Relaxed point defects in YMoN3 (C2/c)

Each is one defect in a periodic cell, named by the atoms that it adds and removes. Nearby atoms may have rearranged, and its site needn't be the most stable one. Unless it was free, the lattice is the bulk crystal's, which may come from another functional.

Ta in place of one Mo atom (Mo31N96TaY32, charge -1), relaxed in r2SCAN:
160
Lattice="8.7207 -9.3969 5.8128 -8.7207 -9.3969 -5.8128 13.1324 0 -5.7778" pbc="T T T"
N 5.291 -10.46 -10.706
Y 3.9 -8.536 -10.163
N 2.433 -10.448 -9.578
N -0.499 -9.434 -8.971
N 7.128 -9.357 -8.406
N 9.646 -13.045 -7.796
N 4.441 -11.66 -7.803
N 4.192 -8.34 -7.801
N 9.945 -6.964 -7.764
N 9.656 -3.63 -7.783
Mo 5.077 -13.224 -7.317
Y 2.759 -10.196 -7.257
Mo -0.379 -8.521 -7.332
Mo 10.56 -8.536 -7.304
Y 8.225 -14.914 -7.231
Y 8.223 -11.255 -7.234
Mo 5.906 -8.529 -7.154
Y 2.783 -6.537 -7.245
Y 8.238 -5.513 -7.24
N 6.794 -13.043 -6.668
N 1.077 -11.658 -6.682
N 1.338 -8.33 -6.685
N 6.545 -6.968 -6.66
N 6.796 -3.655 -6.665
N 3.855 -14.046 -6.063
N -1.593 -9.354 -6.078
N 9.324 -9.352 -6.052
N 3.833 -4.625 -6.028
N 11.466 -14.129 -5.496
N -4.904 -9.451 -5.536
N 6.024 -9.44 -5.51
N 11.485 -4.741 -5.499
N 14.268 -16.585 -4.979
N 8.534 -15.144 -4.9
N -2.124 -11.819 -4.919
N 8.797 -11.824 -4.899
N 3.085 -10.435 -4.919
N 14.007 -10.443 -4.887
N 3.343 -7.123 -4.909
N 14.268 -7.126 -4.886
N 8.547 -5.749 -4.878
N 8.803 -2.431 -4.895
Mo 3.968 -14.958 -4.42
Ta 14.899 -14.954 -4.374
Mo -1.485 -10.255 -4.431
Mo 9.436 -10.261 -4.412
Y 1.656 -8.573 -4.351
Mo 3.97 -5.56 -4.407
Mo 14.901 -5.561 -4.399
Mo 9.443 -0.865 -4.414
Y 7.113 -16.93 -4.333
Y 7.114 -13.276 -4.333
Y 1.664 -12.228 -4.35
Y 12.581 -12.235 -4.31
Mo -6.13 -10.26 -4.277
Mo 4.798 -10.26 -4.26
Y 12.584 -8.581 -4.325
Y -3.83 -7.507 -4.335
Y 7.116 -7.532 -4.331
Mo -0.661 -5.565 -4.264
Y 7.121 -3.881 -4.339
Y 12.58 -2.829 -4.325
Mo 10.25 -14.957 -4.243
Mo 10.262 -5.564 -4.242
N 10.894 -16.516 -3.759
N 5.686 -15.141 -3.77
N -5.488 -11.823 -3.789
N 5.428 -11.825 -3.771
N 0.232 -10.441 -3.784
N 11.15 -10.441 -3.76
N -0.022 -7.127 -3.773
N 10.903 -7.127 -3.756
N 5.691 -5.743 -3.767
N 5.434 -2.431 -3.769
N 2.745 -14.14 -3.173
N -2.705 -9.442 -3.171
N 8.214 -9.437 -3.158
N 13.604 -14.13 -3.081
N 2.744 -4.75 -3.149
N 13.679 -4.741 -3.144
N -0.559 -14.051 -2.628
N 10.363 -14.047 -2.6
N 4.915 -9.348 -2.619
N 15.84 -9.346 -2.597
N -0.543 -4.655 -2.621
N 10.385 -4.652 -2.601
N 7.696 -16.358 -2.007
N 7.432 -13.042 -1.999
N 2.252 -11.646 -2.038
N 13.165 -11.63 -1.986
N 1.98 -8.344 -2.014
N 12.903 -8.342 -1.991
N 7.694 -6.965 -2
N 18.616 -6.972 -1.996
N 7.443 -3.645 -2
N 2.241 -2.27 -2.011
Mo 2.862 -13.222 -1.524
Mo 13.779 -13.203 -1.482
Mo 8.331 -8.53 -1.516
Mo 19.251 -8.54 -1.51
Mo 2.873 -3.832 -1.516
Mo 3.698 -17.934 -1.362
Y 0.582 -15.971 -1.431
Y 6.004 -14.911 -1.433
Mo -1.768 -13.228 -1.365
Y 5.995 -11.265 -1.43
Y 16.928 -11.262 -1.414
Y 0.563 -10.226 -1.447
Y 11.473 -10.21 -1.427
Mo 3.694 -8.528 -1.362
Y 0.552 -6.561 -1.443
Y 11.478 -6.556 -1.427
Y 6.017 -5.51 -1.435
Mo -1.764 -3.828 -1.364
Mo 9.16 -3.826 -1.35
Y 6.021 -1.857 -1.438
Mo 9.148 -13.225 -1.346
Mo 14.618 -8.527 -1.34
N 4.327 -16.367 -0.88
N 4.588 -13.054 -0.861
N -1.134 -11.664 -0.881
N 9.789 -11.662 -0.86
N -0.856 -8.357 -0.875
N 10.047 -8.343 -0.869
N 4.33 -6.963 -0.876
N 15.255 -6.964 -0.856
N 4.591 -3.646 -0.871
N -1.123 -2.268 -0.877
N 1.64 -14.003 -0.296
N 7.109 -9.352 -0.263
N 1.648 -4.65 -0.261
N 18.03 -9.356 -0.244
N 9.278 -14.134 0.295
N 3.81 -9.44 0.278
N 14.739 -9.439 0.301
N 9.274 -4.738 0.289
N 6.355 -15.149 0.889
N 6.604 -11.83 0.895
N 11.803 -10.446 0.907
N 12.056 -7.126 0.899
N 6.335 -5.747 0.893
Mo 7.232 -10.267 1.379
Y 4.903 -13.295 1.472
Y 10.38 -12.235 1.472
Mo 2.591 -10.261 1.541
Y 10.373 -8.582 1.464
Y 4.911 -7.533 1.456
Mo 8.053 -5.567 1.548
Y 4.918 -3.876 1.464
Mo 13.519 -10.263 1.557
N 3.221 -11.824 2.03
N 8.95 -10.451 2.032
N 8.686 -7.135 2.016
N 3.486 -5.742 2.025
N 3.567 -15.134 2.073
N 5.996 -9.448 2.625
N 13.649 -9.355 3.196
N 10.712 -8.371 3.776
Y 9.277 -10.213 4.366
N 7.832 -8.366 4.896

W in place of one Mo atom (Mo15N48WY16, charge +2), loosely relaxed in r2SCAN:
80
Lattice="-10.9265 0 -0.0175 -2.2058 9.3969 5.7953 2.2058 9.3969 -5.7953" pbc="T T T"
N -4.95 9.402 -5.467
N -7.867 8.414 -4.869
Y -3.631 11.211 -4.46
Mo -1.476 8.568 -4.368
Mo -6.141 8.519 -4.222
Y -9.222 10.361 -4.228
N -5.475 6.947 -3.82
N 0.251 8.459 -3.752
N -0.1 11.658 -3.724
N -2.731 9.268 -3.083
N -0.47 4.863 -2.76
N -0.518 14.281 -2.777
N -6.076 9.371 -2.552
N -3.427 5.733 -2.11
N -3.162 11.825 -2.093
N -3.471 15.135 -2.093
N -8.731 7.103 -1.971
N -8.986 10.446 -1.919
Mo -7.938 5.563 -1.656
Mo -8.044 14.905 -1.62
Y 0.438 2.894 -1.55
Y -4.844 3.883 -1.536
Mo -1.729 5.575 -1.455
Y -4.793 7.54 -1.487
Mo -2.62 10.271 -1.482
Y -4.879 13.179 -1.499
Y 0.506 8.578 -1.432
Y 0.436 12.245 -1.412
Mo -1.738 15.003 -1.449
Mo -7.284 10.159 -1.268
N -6.372 2.245 -1.054
N -6.229 5.757 -0.964
N -6.312 15.098 -0.991
N -1.176 16.569 -0.885
N -1.197 7.137 -0.844
N -0.916 10.434 -0.823
N -6.538 11.688 -0.816
N -9.062 4.433 -0.536
N -9.198 14.076 -0.386
N -3.884 9.571 -0.178
N -1.611 4.577 0.143
N -1.576 14.011 0.143
N -7.246 9.165 0.359
N -4.527 3.685 0.794
N -4.214 6.995 0.848
N -4.538 13.065 0.812
N -10.171 8.34 0.905
N -9.804 11.688 0.886
N -4.262 16.386 0.869
W -8.843 4.445 1.318
Mo -9.074 13.222 1.292
Y -5.851 5.525 1.371
Mo -3.72 8.588 1.426
Y -5.912 11.214 1.443
Mo -2.822 13.282 1.431
Y -5.995 14.908 1.374
Mo -2.827 3.829 1.455
Y -0.865 6.567 1.498
Mo -8.492 8.21 1.489
Y -11.481 10.256 1.491
Y -0.61 16.01 1.459
N -8.139 6.372 1.652
N -7.311 3.603 1.842
N -10.272 3.3 1.872
N -7.361 13.004 1.949
N -2.226 11.732 2.024
N -2.026 8.469 2.095
N -10.599 4.568 2.462
N -10.266 14.181 2.458
N -4.946 9.298 2.748
N -8.334 9.001 3.184
N -10.95 7.061 3.738
N -11.145 10.495 3.831
N -5.318 11.832 3.774
Y -6.979 7.491 4.439
Y -12.567 8.617 4.409
Mo -9.412 10.145 4.4
Mo -4.764 10.282 4.358
N -3.037 10.495 5.037
N -6.064 9.557 5.626

W in place of one Mo atom (Mo15N48WY16, charge +4), loosely relaxed in r2SCAN:
80
Lattice="-10.9265 0 -0.0175 -2.2058 9.3969 5.7953 2.2058 9.3969 -5.7953" pbc="T T T"
N -5.071 9.295 -5.378
N -7.941 8.381 -4.761
Y -3.777 11.173 -4.35
Mo -1.653 8.493 -4.272
Y 1.456 10.055 -4.16
Mo -6.253 8.477 -4.11
N -0.112 11.606 -3.674
N 0.072 8.335 -3.626
N -5.736 6.807 -3.504
N -2.902 9.153 -2.94
N -0.412 4.837 -2.825
N -6.075 9.467 -2.554
Mo -7.312 6.07 -2.201
N -3.364 5.634 -2.128
N -3.19 11.812 -2.058
N -3.435 15.096 -2.054
N -8.513 7.345 -2.041
N -9.018 10.456 -1.957
Y 0.143 2.701 -1.582
Mo -8.057 14.915 -1.637
Y -4.85 3.77 -1.464
Mo -1.675 5.488 -1.478
Y -4.901 13.213 -1.451
Mo -1.711 14.918 -1.455
Y -4.492 7.545 -1.448
Mo -2.674 10.263 -1.396
Y 0.387 12.169 -1.392
Y -10.429 8.531 -1.32
Mo -7.318 10.218 -1.274
N -6.351 15.135 -0.973
N -6.504 2.236 -0.876
N -6.003 5.8 -0.886
N -1.189 7.041 -0.787
N -0.951 10.356 -0.774
N -6.602 11.755 -0.843
N -1.187 16.451 -0.771
N -8.491 5.062 -0.622
N -9.162 13.914 -0.466
N -9.261 4.11 -0.427
N -3.962 0.129 -0.059
N -3.917 9.614 -0.059
N -1.575 4.38 0.062
N -1.625 13.85 0.1
N -7.304 9.369 0.437
N -4.627 13.078 0.848
N -4.546 3.592 0.86
N -3.975 6.973 0.87
N -9.868 11.633 0.925
N -4.372 16.332 0.894
N -10.149 8.281 0.987
Mo -9.114 13.172 1.26
Mo -2.811 3.743 1.431
W -8.705 4.857 1.418
Y -5.66 5.579 1.393
Mo -2.888 13.197 1.396
Y -6.117 14.874 1.399
Mo -3.728 8.593 1.534
Y -5.969 11.189 1.458
Y -0.921 15.851 1.517
Y -1.038 6.535 1.572
Mo -8.454 8.35 1.556
Y -11.515 10.223 1.562
N -7.802 6.598 1.761
N -7.462 3.697 1.959
N -2.389 11.614 2.015
N -7.433 12.969 2.009
N -2.05 8.503 2.216
N -10.342 4.847 2.34
N -10.254 14.296 2.337
N -5.076 9.097 2.845
N -2.685 4.896 2.944
N -8.392 9.104 3.264
N -5.337 11.724 3.776
N -11.027 7.06 3.856
N -11.244 10.479 3.926
Y -6.995 7.471 4.39
Mo -4.889 10.156 4.416
Y -12.612 8.548 4.516
Mo -9.518 10.131 4.511
N -3.175 10.329 5.115

W in place of one Mo atom (Mo15N48WY16, charge +1, atomic moments summing to 0.9 μB), loosely relaxed in r2SCAN:
80
Lattice="-10.9265 0 -0.0175 -2.2058 9.3969 5.7953 2.2058 9.3969 -5.7953" pbc="T T T"
N -4.944 9.405 -5.46
N -7.867 8.413 -4.874
Y -3.643 11.221 -4.454
Mo -1.477 8.573 -4.367
Mo -6.14 8.518 -4.224
Y -9.214 10.376 -4.222
N -5.466 6.943 -3.816
N 0.251 8.458 -3.756
N -0.109 11.661 -3.727
N -2.727 9.276 -3.084
N -0.47 4.861 -2.751
N -0.52 14.279 -2.764
N -6.079 9.367 -2.56
N -3.426 5.737 -2.106
N -3.157 11.836 -2.088
N -3.475 15.145 -2.094
N -8.741 7.097 -1.978
N -8.996 10.448 -1.919
Mo -7.954 5.557 -1.641
Mo -8.044 14.888 -1.625
Y 0.454 2.889 -1.549
Y -4.844 3.884 -1.532
Mo -1.731 5.577 -1.451
Y -4.816 7.542 -1.492
Mo -2.617 10.278 -1.481
Y -4.877 13.184 -1.497
Y 0.513 8.581 -1.431
Y 0.448 12.239 -1.412
Mo -1.744 15.006 -1.447
Mo -7.28 10.178 -1.27
N -6.366 2.253 -1.049
N -6.224 5.749 -0.988
N -6.314 15.095 -0.99
N -1.199 7.142 -0.853
N -1.175 16.572 -0.884
N -0.914 10.437 -0.819
N -6.523 11.704 -0.804
N -9.077 4.428 -0.535
N -9.205 14.078 -0.376
N -3.874 9.57 -0.182
N -1.584 14.019 0.148
N -1.617 4.582 0.152
N -7.229 9.175 0.346
N -4.535 3.693 0.801
N -4.233 6.997 0.841
N -4.532 13.067 0.826
N -10.171 8.335 0.882
N -9.809 11.687 0.89
N -4.271 16.39 0.871
W -8.844 4.447 1.337
Mo -9.081 13.224 1.3
Y -5.891 5.537 1.356
Mo -3.719 8.581 1.421
Y -5.92 11.214 1.439
Mo -2.817 13.279 1.442
Y -6.002 14.908 1.373
Mo -2.835 3.837 1.462
Y -0.82 6.571 1.484
Mo -8.48 8.229 1.49
Y -11.469 10.237 1.492
Y -0.602 16.013 1.465
N -8.137 6.353 1.58
N -10.287 3.269 1.851
N -7.313 3.6 1.871
N -2.212 11.726 2.024
N -7.364 13.009 1.954
N -2.023 8.449 2.089
N -10.603 4.529 2.473
N -10.277 14.177 2.464
N -4.939 9.301 2.744
N -8.323 9.008 3.202
N -10.954 7.045 3.73
N -11.143 10.487 3.834
N -5.317 11.833 3.773
Y -6.987 7.496 4.442
Y -12.562 8.611 4.406
Mo -9.403 10.146 4.404
Mo -4.758 10.282 4.354
N -3.032 10.493 5.035
N -6.055 9.554 5.621

W in place of one Mo atom (Mo15N48WY16, charge +3, atomic moments summing to 0.7 μB), loosely relaxed in r2SCAN:
80
Lattice="-10.9265 0 -0.0175 -2.2058 9.3969 5.7953 2.2058 9.3969 -5.7953" pbc="T T T"
N -4.993 9.364 -5.483
N -7.924 8.374 -4.848
Y -3.685 11.173 -4.455
Mo -1.569 8.52 -4.354
Mo -6.187 8.492 -4.222
Y 1.507 10.111 -4.232
N -6.014 12.323 -3.949
N -5.523 6.92 -3.822
N 0.158 8.349 -3.719
N -0.07 11.666 -3.719
N -2.814 9.23 -3.064
N -0.48 4.894 -2.796
N -6.087 9.323 -2.544
N -3.456 5.698 -2.127
N -3.207 11.807 -2.113
N -3.452 15.134 -2.073
N -8.723 7.109 -1.985
N -9.001 10.455 -2.005
Y 0.372 2.895 -1.569
Mo -7.993 5.565 -1.609
Mo -8.101 15.003 -1.589
Y -4.9 3.859 -1.535
Mo -1.753 5.567 -1.479
Y -4.787 7.534 -1.514
Mo -2.663 10.263 -1.477
Y -4.888 13.198 -1.451
Mo -1.722 14.995 -1.454
Y 0.471 8.547 -1.384
Y 0.427 12.217 -1.43
Mo -7.301 10.185 -1.323
N -6.473 2.288 -0.972
N -6.343 15.118 -1.027
N -6.279 5.747 -0.942
N -6.565 11.713 -0.869
N -1.185 16.552 -0.852
N -1.254 7.131 -0.832
N -0.947 10.412 -0.832
N -9.286 4.613 -0.379
N -9.251 14.087 -0.372
N -3.935 9.616 -0.158
N -1.608 4.527 0.085
N -1.587 13.961 0.123
N -7.298 9.268 0.349
N -4.513 3.65 0.782
N -4.14 7.005 0.804
N -4.571 13.063 0.817
N -4.353 16.373 0.826
N -10.186 8.305 0.93
N -9.816 11.663 0.862
Mo -9.129 13.208 1.297
Mo -2.815 3.813 1.421
W -8.916 4.761 1.398
Y -5.759 5.569 1.395
Mo -3.751 8.613 1.429
Y -5.983 11.195 1.416
Mo -2.849 13.277 1.417
Y -6.054 14.889 1.362
Y -1.007 6.591 1.503
Mo -8.487 8.309 1.497
Y -0.582 10.27 1.515
Y -0.638 15.924 1.47
N -7.952 6.514 1.686
N -7.191 3.804 1.876
N -7.417 12.994 1.939
N -2.27 11.73 2.038
N -2.068 8.533 2.117
N -10.465 4.865 2.406
N -10.329 14.101 2.547
N -5.019 9.242 2.754
N -2.714 4.929 2.959
N -8.356 9.105 3.178
N -5.392 11.8 3.74
N -10.977 7.173 3.851
N -11.204 10.531 3.851
Mo -4.831 10.267 4.348
Y -7.01 7.495 4.377
Y -1.697 8.649 4.446
Mo -9.476 10.177 4.425
N -3.11 10.508 5.04
N -6.088 9.557 5.665

W in place of one Mo atom (Mo31N96WY32), loosely relaxed in r2SCAN:
160
Lattice="8.7207 -9.3969 5.8128 -8.7207 -9.3969 -5.8128 13.1324 0 -5.7778" pbc="T T T"
N 5.285 -10.452 -10.705
Y 3.866 -8.573 -10.145
N 2.433 -10.448 -9.578
N -0.505 -9.443 -8.971
N 7.122 -9.352 -8.412
N 9.647 -13.047 -7.798
N 4.443 -11.667 -7.809
N 4.183 -8.348 -7.806
N 9.911 -6.968 -7.799
N 9.646 -3.649 -7.798
Mo 5.08 -13.23 -7.322
Mo -0.384 -8.532 -7.331
Mo 10.545 -8.532 -7.313
Y 8.221 -14.916 -7.235
Y 8.222 -11.256 -7.236
Y 2.757 -10.216 -7.246
Mo 5.899 -8.531 -7.157
Y 2.758 -6.559 -7.246
Y 8.226 -5.522 -7.234
N 6.796 -13.046 -6.671
N 1.072 -11.667 -6.678
N 1.332 -8.346 -6.68
N 6.536 -6.967 -6.67
N 6.792 -3.649 -6.671
N 3.857 -14.049 -6.064
N -1.606 -9.35 -6.073
N 9.321 -9.351 -6.055
N 3.856 -4.649 -6.063
N 11.48 -14.14 -5.506
N -4.907 -9.444 -5.535
N 6.019 -9.443 -5.517
N 11.481 -4.746 -5.507
N 14.266 -16.541 -4.91
N 8.542 -15.146 -4.901
N -2.123 -11.826 -4.92
N 8.804 -11.825 -4.903
N 3.08 -10.446 -4.911
N 14.005 -10.448 -4.891
N 3.34 -7.127 -4.912
N 14.267 -7.127 -4.894
N 8.543 -5.749 -4.899
N 8.802 -2.431 -4.903
Mo 3.977 -14.96 -4.424
W 14.898 -14.953 -4.404
Mo -1.487 -10.262 -4.433
Mo 9.439 -10.261 -4.415
Y -3.812 -7.535 -4.354
Mo 3.975 -5.564 -4.422
Mo 14.902 -5.563 -4.406
Mo 9.438 -0.867 -4.416
Y 7.117 -16.935 -4.337
Y 7.118 -13.275 -4.338
Y 1.654 -12.236 -4.347
Y 12.575 -12.235 -4.33
Mo -6.133 -10.26 -4.278
Mo 4.795 -10.262 -4.26
Y 1.654 -8.578 -4.347
Y 12.581 -8.576 -4.328
Y 7.116 -7.538 -4.337
Mo -0.667 -5.564 -4.268
Y 7.119 -3.879 -4.333
Y 12.579 -2.839 -4.328
Mo 10.257 -14.961 -4.249
Mo 10.259 -5.564 -4.248
N 10.893 -16.525 -3.763
N 5.693 -15.144 -3.773
N -5.494 -11.823 -3.79
N 5.432 -11.825 -3.772
N 0.229 -10.447 -3.782
N 11.156 -10.445 -3.764
N -0.031 -7.128 -3.78
N 10.896 -7.128 -3.761
N 5.692 -5.747 -3.772
N 5.432 -2.43 -3.771
N 2.754 -14.138 -3.167
N -2.71 -9.442 -3.176
N 8.216 -9.443 -3.159
N 2.752 -4.746 -3.166
N 13.675 -14.148 -3.149
N 13.679 -4.744 -3.149
N -0.547 -14.053 -2.626
N 10.38 -14.049 -2.609
N 4.916 -9.351 -2.619
N 15.842 -9.353 -2.601
N -0.547 -4.653 -2.627
N 10.38 -4.653 -2.608
N 7.701 -16.365 -2.006
N 7.441 -13.047 -2.004
N 2.243 -11.663 -2.017
N 13.164 -11.668 -1.995
N 1.977 -8.348 -2.013
N 12.904 -8.349 -1.994
N 7.701 -6.968 -2.006
N 18.626 -6.97 -1.989
N 7.44 -3.65 -2.002
N 2.238 -2.271 -2.015
Mo 2.875 -13.227 -1.528
Mo 13.798 -13.231 -1.506
Mo 8.337 -8.531 -1.518
Mo 19.26 -8.535 -1.503
Mo 2.874 -3.834 -1.526
Mo 3.692 -17.929 -1.362
Y 0.551 -15.964 -1.446
Y 6.015 -14.916 -1.439
Mo -1.769 -13.232 -1.371
Mo 9.157 -13.23 -1.353
Y 6.017 -11.255 -1.441
Y 16.942 -11.255 -1.421
Y 0.553 -10.218 -1.448
Y 11.477 -10.216 -1.43
Mo 3.692 -8.533 -1.362
Y 0.552 -6.558 -1.448
Y 11.48 -6.557 -1.43
Y 6.015 -5.519 -1.438
Mo -1.77 -3.834 -1.37
Mo 9.156 -3.834 -1.352
Y 6.015 -1.859 -1.439
Mo 14.62 -8.532 -1.344
N 4.329 -16.365 -0.876
N 4.59 -13.044 -0.877
N -1.134 -11.668 -0.883
N 9.793 -11.667 -0.866
N -0.872 -8.349 -0.884
N 10.053 -8.347 -0.868
N 4.329 -6.969 -0.875
N 15.256 -6.969 -0.857
N 4.59 -3.65 -0.876
N -1.133 -2.271 -0.883
N 1.648 -14.036 -0.263
N 7.114 -9.35 -0.261
N 1.65 -4.652 -0.269
N 18.038 -9.352 -0.244
N 9.277 -14.142 0.287
N 3.811 -9.444 0.279
N 14.738 -9.444 0.296
N 9.276 -4.745 0.288
N 6.339 -15.145 0.893
N 6.599 -11.826 0.89
N 11.801 -10.448 0.903
N 12.06 -7.127 0.902
N 6.336 -5.748 0.895
Mo 7.234 -10.262 1.379
Y 4.915 -13.276 1.46
Y 10.374 -12.237 1.467
Mo 2.589 -10.264 1.537
Y 10.375 -8.578 1.466
Y 4.91 -7.538 1.458
Mo 8.053 -5.565 1.546
Y 4.911 -3.878 1.459
Mo 13.516 -10.263 1.555
N 3.493 -15.141 2.026
N 3.225 -11.828 2.024
N 8.949 -10.447 2.031
N 8.688 -7.13 2.031
N 3.486 -5.747 2.022
N 6.007 -9.445 2.634
N 13.637 -9.351 3.195
N 10.698 -8.351 3.796
Y 9.274 -10.218 4.366
N 7.844 -8.352 4.922

Sb in place of one Mo atom (Mo15N48SbY16, charge -1), loosely relaxed in r2SCAN:
80
Lattice="-10.9265 0 -0.0175 -2.2058 9.3969 5.7953 2.2058 9.3969 -5.7953" pbc="T T T"
N -4.899 9.348 -5.536
N -7.842 8.328 -4.935
Mo -1.491 8.511 -4.429
Y -9.252 10.237 -4.395
Y -3.784 11.272 -4.36
Mo -6.136 8.545 -4.281
N -5.489 6.983 -3.793
N 0.217 8.316 -3.783
N -0.028 11.668 -3.777
N -2.702 9.352 -3.179
N -0.562 4.737 -2.621
N -6.011 9.437 -2.626
N -0.549 14.141 -2.62
N -8.669 7.149 -2.058
N -3.494 5.754 -2.019
N -8.947 10.453 -2.038
N -3.174 11.834 -2.008
N -3.476 15.172 -2.001
Mo -8.076 5.571 -1.52
Y -4.934 7.532 -1.456
Y -10.355 8.563 -1.481
Mo -2.571 10.257 -1.534
Y -10.364 12.236 -1.467
Mo -8.061 14.972 -1.538
Y -10.362 2.817 -1.441
Y -4.925 3.888 -1.45
Mo -1.773 5.572 -1.368
Mo -7.234 10.27 -1.386
Y -4.866 13.27 -1.432
Mo -1.762 14.969 -1.359
N -6.604 2.436 -0.884
N -6.352 5.737 -0.868
N -1.134 7.135 -0.889
N -0.855 10.434 -0.89
N -6.591 11.835 -0.905
N -6.342 15.134 -0.902
N -1.113 16.524 -0.873
N -9.329 4.829 -0.306
N -3.807 9.44 -0.286
N -9.291 14.152 -0.275
N -1.652 4.668 0.275
N -7.117 9.368 0.263
N -1.663 14.052 0.278
N -9.818 2.112 0.708
N -4.568 3.652 0.867
N -4.318 6.967 0.864
N -10.043 8.353 0.863
N -9.798 11.668 0.858
N -4.6 13.039 0.903
N -4.348 16.35 0.874
Sb -9.121 3.755 1.381
Y -11.449 6.555 1.427
Mo -3.691 8.531 1.355
Y -0.547 10.212 1.438
Y -6.038 11.265 1.446
Mo -9.176 13.235 1.364
Y -6.026 14.911 1.448
Y -11.456 15.95 1.441
Mo -2.863 3.836 1.53
Y -6.01 5.523 1.468
Mo -8.333 8.543 1.521
Mo -2.878 13.223 1.54
N -7.69 6.987 2.015
N -1.976 8.341 2.008
N -2.239 11.657 2.007
N -7.456 13.056 2.01
N -7.312 3.664 2.085
N -10.414 4.683 2.618
N -4.942 9.342 2.595
N -10.391 14.042 2.62
N -8.215 9.456 3.163
N -11.143 10.43 3.729
N -10.885 7.148 3.767
N -5.464 11.815 3.767
Mo -4.821 10.245 4.242
Y -7.141 7.539 4.347
Y -12.572 8.579 4.324
Mo -9.447 10.268 4.419
N -3.109 10.412 4.858
N -6.025 9.421 5.517

Sb in place of one Mo atom (Mo15N48SbY16, charge +1), loosely relaxed in r2SCAN:
80
Lattice="-10.9265 0 -0.0175 -2.2058 9.3969 5.7953 2.2058 9.3969 -5.7953" pbc="T T T"
N -7.809 8.41 -4.95
Y -3.488 11.05 -4.564
N -7.073 11.494 -4.492
Mo -1.441 8.488 -4.43
N -5.976 10.914 -4.398
Mo -6.093 8.604 -4.338
Y -9.28 10.228 -4.316
N -5.474 7.037 -3.795
N 0.286 8.362 -3.806
N -0.057 11.705 -3.792
N -2.647 9.256 -3.138
N -0.552 4.815 -2.629
N -0.577 14.211 -2.645
N -6.091 9.327 -2.535
N -3.357 11.787 -2.24
N -3.506 5.778 -2.015
N -8.76 7.113 -2.005
N -8.965 10.475 -2.025
N -3.508 15.173 -2.005
Mo -2.638 10.306 -1.57
Y 0.553 2.918 -1.548
Y -4.966 3.945 -1.455
Mo -8.098 5.559 -1.502
Y -4.952 7.577 -1.459
Y 0.516 8.606 -1.455
Y 0.552 12.287 -1.456
Mo -8.118 15.025 -1.517
Mo -1.796 5.615 -1.364
Mo -7.24 10.253 -1.362
Mo -1.779 15.038 -1.365
Y -4.844 13.282 -1.298
N -6.506 2.349 -0.88
N -1.18 7.183 -0.867
N -0.94 10.549 -0.903
N -6.54 11.817 -0.909
N -6.374 15.126 -0.911
N -1.149 16.603 -0.882
N -6.382 5.773 -0.842
N -9.321 4.658 -0.297
N -3.84 9.561 -0.263
N -9.344 14.218 -0.251
N -6.962 18.494 0.031
N -1.678 4.7 0.27
N -7.099 9.341 0.28
N -1.664 14.104 0.262
N -9.772 11.697 0.838
N -4.28 16.334 0.833
N -4.627 3.734 0.893
N -4.287 7.064 0.857
N -10.073 8.389 0.853
N -4.589 13.061 0.913
Mo -3.688 8.644 1.37
Y -11.466 10.28 1.416
Mo -9.17 13.26 1.363
Y -11.396 15.979 1.436
Mo -2.891 3.883 1.523
Y -5.876 5.692 1.464
Y -0.618 6.617 1.466
Mo -8.347 8.513 1.474
Y -6.056 11.268 1.463
Mo -2.865 13.307 1.537
Y -6.041 14.969 1.462
Sb -8.849 4.195 1.593
N -7.75 6.922 1.993
N -1.985 8.457 2.011
N -2.19 11.759 2.031
N -7.45 13.092 2.005
N -10.494 4.746 2.615
N -10.388 14.04 2.647
N -4.867 9.442 2.673
N -8.172 9.477 3.065
N -10.923 7.204 3.777
N -11.143 10.493 3.783
N -5.447 11.881 3.827
Y -1.667 8.66 4.34
Mo -9.397 10.216 4.35
Mo -4.785 10.348 4.327
Y -7.251 7.576 4.369
N -3.053 10.585 4.992
N -6.046 9.55 5.605

Sb in place of one Mo atom (Mo15N48SbY16, charge +3), loosely relaxed in r2SCAN:
80
Lattice="-10.9265 0 -0.0175 -2.2058 9.3969 5.7953 2.2058 9.3969 -5.7953" pbc="T T T"
N -4.883 9.272 -5.522
N -7.882 8.422 -4.88
Y -3.334 11.02 -4.598
Mo -1.508 8.421 -4.363
N -6.107 11.415 -4.408
Mo -6.146 8.47 -4.251
Y 1.459 10.124 -4.274
N -5.568 6.878 -3.823
N 0.209 8.29 -3.734
N -0.134 11.682 -3.741
N -2.708 9.146 -3.049
N -0.489 4.911 -2.712
N -6.056 9.305 -2.564
N -3.33 11.755 -2.304
N -3.459 5.74 -2.092
N -3.447 15.132 -2.063
N -8.713 7.143 -2.001
N -8.978 10.473 -2.049
Y 0.481 3.016 -1.484
Y -4.951 3.934 -1.521
Mo -8.017 5.589 -1.526
Y -4.802 7.559 -1.492
Mo -2.665 10.293 -1.534
Mo -8.113 15.068 -1.524
Mo -1.756 5.603 -1.418
Y 0.501 8.558 -1.397
Mo -7.269 10.218 -1.369
Y 0.503 12.266 -1.442
Y -4.811 13.238 -1.358
Mo -1.715 15.019 -1.412
N -6.53 11.762 -0.964
N -6.337 15.135 -0.99
N -6.454 2.31 -0.89
N -6.292 5.799 -0.863
N -0.968 10.512 -0.87
N -1.165 16.583 -0.856
N -1.224 7.164 -0.808
N -9.204 4.696 -0.282
N -9.31 14.176 -0.299
N -3.896 9.675 -0.182
N -3.855 0.17 -0.081
N -1.601 4.568 0.152
N -1.604 14.004 0.171
N -7.225 9.381 0.329
N -4.564 3.744 0.829
N -4.117 7.078 0.791
N -9.79 11.694 0.829
N -4.29 16.29 0.789
N -10.121 8.38 0.924
N -4.555 13.057 0.86
N -9.424 1.959 1.179
Mo -9.148 13.247 1.336
Y -5.674 5.71 1.404
Mo -3.695 8.685 1.411
Y -5.994 11.238 1.425
Y -6.034 14.901 1.393
Mo -2.835 3.865 1.457
Y -0.847 6.616 1.525
Mo -8.422 8.469 1.5
Y -11.49 10.339 1.479
Mo -2.834 13.315 1.489
Y -11.436 15.94 1.467
Sb -8.65 4.84 1.644
N -7.785 6.771 1.856
N -7.423 13.032 1.949
N -2.013 8.561 2.086
N -2.217 11.788 2.094
N -10.439 4.892 2.533
N -10.335 14.06 2.638
N -4.951 9.32 2.728
N -2.704 4.934 3.01
N -8.266 9.292 3.161
N -5.453 11.831 3.786
N -10.952 7.258 3.868
N -11.159 10.562 3.875
Y -7.083 7.5 4.347
Y -1.694 8.707 4.416
Mo -9.438 10.197 4.434
Mo -4.83 10.312 4.352
N -3.114 10.584 5.019
